Relaxed point defects in BiIn2GaS6 (P21/m)

Each is one defect in a periodic cell, named by the atoms that it adds and removes. Nearby atoms may have rearranged, and its site needn't be the most stable one. Unless it was free, the lattice is the bulk crystal's, which may come from another functional.

One interstitial Pd atom (Bi6Ga6In12PdS36, charge +2), relaxed in r2SCAN+rVV10:
61
Lattice="11.1858 0 -0.0145 0 11.3996 0 -5.5265 0 10.9693" pbc="T T T"
Pd 9.865 8.551 0.561
S 6.751 0.972 0.84
S 6.747 4.736 0.841
S 6.458 8.55 0.847
Ga 3.237 2.852 0.961
Ga 3.213 6.64 1.019
Ga 3.212 10.461 1.017
S 1.953 0.969 1.382
S 1.952 4.734 1.383
S 1.948 8.552 1.39
S 9.801 6.84 2.216
S 9.793 10.266 2.226
In 7.305 2.854 2.449
S 9.91 2.852 2.414
In 7.214 6.68 2.412
In 7.205 10.424 2.41
S 4.589 2.85 2.882
S 4.562 6.633 2.934
S 4.562 10.469 2.933
In 3.063 0.979 3.863
In 3.066 4.72 3.864
In 3.059 8.551 3.856
S 7.481 0.914 4.29
Bi -1.034 1.031 4.332
S 7.492 4.789 4.291
Bi -1.112 8.545 4.28
Bi -1.021 4.64 4.359
S 7.4 8.549 4.355
S 1.41 6.639 4.624
S 1.418 10.459 4.636
S 1.452 2.851 4.805
S 4.219 0.938 6.212
S 4.215 4.772 6.221
S 4.133 8.552 6.249
S -1.653 2.843 6.451
Bi 6.768 2.85 6.568
S -1.729 6.633 6.614
Bi 6.774 6.636 6.644
S -1.723 10.465 6.61
Bi 6.777 10.468 6.641
In 2.515 6.651 6.908
In 2.528 10.453 6.92
In 2.705 2.852 7.146
S 1.05 8.549 7.984
S 1.239 0.896 8.136
S 1.238 4.808 8.141
In -1.573 0.891 8.539
S -4.132 1.018 8.472
S -4.129 4.683 8.469
In -1.57 4.801 8.54
In -1.638 8.548 8.528
S -4.189 8.554 8.509
S 3.843 2.851 9.613
S 3.791 6.829 9.787
S 3.791 10.277 9.779
S -1.028 2.845 10.036
Ga 2.198 8.555 9.953
Ga 2.607 0.921 10.057
Ga 2.609 4.783 10.062
S -1.063 6.661 10.125
S -1.061 10.434 10.125

One interstitial Pd atom (Bi6Ga6In12PdS36, charge +4), relaxed in r2SCAN+rVV10:
61
Lattice="11.1858 0 -0.0145 0 11.3996 0 -5.5265 0 10.9693" pbc="T T T"
S 1.549 1.03 0.14
Ga 2.835 10.433 0.455
S 6.781 0.887 0.843
Ga 3.057 2.939 0.783
S 1.555 8.555 0.778
S 6.74 4.716 0.92
Ga 3.039 6.693 0.894
S 6.773 8.601 0.937
S 1.798 4.791 1.349
In 7.386 2.777 2.401
S 9.939 2.825 2.427
In 7.249 6.631 2.446
In 7.632 10.462 2.362
S 9.787 6.666 2.572
S -0.955 10.386 2.564
S 4.345 2.691 2.715
S 3.724 10.424 2.671
S 4.483 6.623 2.779
Pd 1.424 9.803 2.812
In 2.998 4.687 3.805
In 3.265 8.296 4.131
S 7.402 0.854 4.218
In 3.135 1.074 4.205
Bi -1.105 4.66 4.321
Bi -1.055 1 4.436
S 7.362 4.628 4.413
S 7.385 8.654 4.401
Bi -1.071 8.434 4.529
S 1.437 2.9 4.825
S 1.474 6.676 4.812
S 1.346 10.734 4.936
S 4.247 4.756 6.15
S 4.315 8.598 6.318
S 4.338 0.967 6.381
Bi 6.841 10.338 6.542
S -1.719 6.625 6.628
S -1.713 10.515 6.641
S -1.762 2.834 6.657
Bi 6.75 3.036 6.672
Bi 6.797 6.663 6.706
In 2.682 2.92 7.157
In 2.653 6.609 7.186
In 2.776 10.457 7.252
S 1.204 0.963 8.054
S 1.142 4.762 8.125
S 1.186 8.569 8.084
In -1.39 0.985 8.541
In -1.531 4.757 8.549
S -4.124 8.569 8.486
In -1.513 8.559 8.492
S -4.147 4.805 8.571
S -3.949 1.029 9.027
S 3.803 2.874 9.606
S 3.786 6.645 9.623
S 3.825 10.442 9.658
Ga 2.553 0.968 9.982
Ga 2.508 4.752 10.038
Ga 2.519 8.541 10.022
S -0.928 2.912 10.144
S -1.055 6.681 10.138
S -0.932 10.428 10.104

One interstitial Pd atom (Bi6Ga6In12PdS36), loosely relaxed in r2SCAN+rVV10:
61
Lattice="11.1858 0 -0.0145 0 11.3996 0 -5.5265 0 10.9693" pbc="T T T"
S 6.753 0.947 0.835
S 1.818 0.964 0.844
S 6.752 4.735 0.849
S 6.762 8.529 0.837
Ga 3.145 2.855 0.958
Ga 3.193 6.625 1.002
Ga 3.184 10.464 0.967
S 1.895 4.75 1.406
S 1.949 8.539 1.402
In 7.313 2.835 2.443
S 9.883 2.848 2.406
In 7.297 6.637 2.446
S 9.872 6.632 2.397
S 9.859 10.427 2.443
In 7.239 10.441 2.453
S 4.529 2.845 2.838
Pd 1.18 11.392 2.847
S 4.574 6.618 2.892
S 4.567 10.454 2.865
In 3.03 4.741 3.889
In 3.087 8.511 3.88
In 3.23 1.024 4.001
Bi -1.067 0.993 4.298
S 7.362 0.955 4.318
S 7.405 4.738 4.33
Bi -1.084 4.755 4.279
Bi -1.102 8.509 4.319
S 7.385 8.535 4.326
S 1.444 6.613 4.724
S 1.439 2.89 4.792
S 1.351 10.188 4.836
S 4.208 4.738 6.212
S 4.218 8.534 6.224
S 4.198 0.932 6.288
S -1.752 2.851 6.622
S -1.763 6.627 6.618
S -1.751 10.423 6.61
Bi 6.77 2.846 6.657
Bi 6.741 6.635 6.687
Bi 6.776 10.424 6.653
In 2.605 6.633 7.046
In 2.572 2.879 7.091
In 2.63 10.415 7.114
S 1.082 0.93 8.038
S 1.073 4.768 8.069
S 1.093 8.521 8.055
S -4.194 0.933 8.491
In -1.61 0.931 8.523
In -1.638 4.738 8.511
S -4.205 8.542 8.547
In -1.621 8.532 8.509
S -4.218 4.733 8.551
S 3.72 2.842 9.533
S 3.743 6.63 9.529
S 3.732 10.435 9.558
Ga 2.45 0.939 9.933
Ga 2.454 4.749 9.946
Ga 2.467 8.519 9.941
S -1.07 2.854 10.101
S -1.089 6.63 10.112
S -1.04 10.416 10.097

One interstitial Pd atom (Bi6Ga6In12PdS36, charge +1, atomic moments summing to 0.8 μB), loosely relaxed in r2SCAN+rVV10:
61
Lattice="11.1858 0 -0.0145 0 11.3996 0 -5.5265 0 10.9693" pbc="T T T"
S 6.769 0.939 0.833
S 1.779 0.966 0.821
S 6.748 4.754 0.832
S 6.768 8.561 0.845
Ga 3.126 10.445 0.932
Ga 3.127 2.858 0.952
Ga 3.192 6.625 0.998
S 1.89 4.749 1.408
S 1.915 8.522 1.397
S 9.874 2.83 2.427
In 7.31 2.856 2.412
S 9.872 6.645 2.402
In 7.295 6.654 2.437
In 7.282 10.46 2.446
S -1.185 10.476 2.501
S 4.545 2.846 2.815
S 4.507 10.458 2.845
Pd 1.16 0.088 2.873
S 4.57 6.628 2.887
In 3.039 4.731 3.867
In 3.053 8.489 3.875
In 3.387 1 4.056
S 7.319 0.948 4.304
S 7.401 4.749 4.318
Bi -1.113 4.77 4.256
Bi -1.073 8.509 4.345
S 7.411 8.58 4.293
Bi -1.17 1.03 4.4
S 1.495 2.729 4.7
S 1.438 6.582 4.723
S 1.364 10.228 4.831
S 4.18 4.706 6.194
S 4.197 8.538 6.207
S 4.244 0.914 6.353
S -1.761 2.859 6.633
S -1.777 6.633 6.619
S -1.753 10.422 6.612
Bi 6.761 2.86 6.686
Bi 6.742 6.636 6.706
Bi 6.773 10.419 6.67
In 2.603 6.627 7.046
In 2.573 2.85 7.087
In 2.633 10.403 7.137
S 1.088 0.918 8.036
S 1.066 4.739 8.037
S 1.081 8.516 8.048
S -4.19 0.936 8.498
In -1.612 0.932 8.52
In -1.624 4.747 8.524
In -1.627 8.532 8.514
S -4.218 4.746 8.568
S -4.211 8.537 8.561
S 3.724 2.841 9.529
S 3.73 6.629 9.513
S 3.744 10.425 9.561
Ga 2.469 0.934 9.928
Ga 2.449 4.741 9.927
Ga 2.461 8.522 9.934
S -1.073 2.847 10.108
S -1.073 6.639 10.118
S -1.055 10.42 10.101

One interstitial Pd atom (Bi6Ga6In12PdS36, charge +3, atomic moments summing to 0.8 μB), relaxed in r2SCAN+rVV10:
61
Lattice="11.1858 0 -0.0145 0 11.3996 0 -5.5265 0 10.9693" pbc="T T T"
Pd 9.619 8.556 0.663
S 6.99 8.551 0.822
S 6.758 0.969 0.856
Ga 3.246 2.85 0.935
S 6.755 4.74 0.856
Ga 3.187 6.646 0.982
Ga 3.187 10.453 0.98
S 1.956 0.971 1.356
S 1.954 4.729 1.354
S 1.911 8.551 1.359
S 9.798 6.826 2.278
S 9.79 10.289 2.291
S 9.926 2.853 2.45
In 7.329 2.854 2.454
In 7.196 6.589 2.539
In 7.186 10.515 2.537
S 4.591 2.849 2.862
S 4.565 6.669 2.886
S 4.567 10.43 2.884
In 3.073 0.983 3.815
In 3.072 4.714 3.815
In 3.042 8.55 3.826
Bi -1.143 8.546 4.333
S 7.46 0.962 4.353
Bi -1.036 1.055 4.394
Bi -1.025 4.616 4.421
S 7.47 4.743 4.355
S 7.361 8.549 4.358
S 1.392 6.625 4.547
S 1.4 10.471 4.555
S 1.44 2.85 4.795
S 4.208 0.936 6.18
S 4.199 4.772 6.188
S 4.094 8.551 6.236
S -1.658 2.841 6.49
S -1.759 6.641 6.635
S -1.753 10.462 6.629
Bi 6.767 2.851 6.661
Bi 6.741 6.627 6.688
Bi 6.746 10.482 6.688
In 2.48 6.622 6.808
In 2.493 10.483 6.813
In 2.694 2.85 7.125
S 0.989 8.55 7.838
S 1.23 0.877 8.119
S 1.227 4.824 8.122
S -4.101 0.993 8.532
S -4.103 4.711 8.53
S -4.227 8.554 8.543
In -1.527 0.86 8.579
In -1.528 4.832 8.579
In -1.69 8.547 8.554
S 3.812 2.85 9.586
Ga 2.267 8.552 9.65
S 3.822 6.819 9.793
S 3.818 10.287 9.788
Ga 2.588 0.912 10.048
S -0.991 2.846 10.036
Ga 2.589 4.791 10.05
S -0.993 6.713 10.159
S -0.99 10.38 10.158
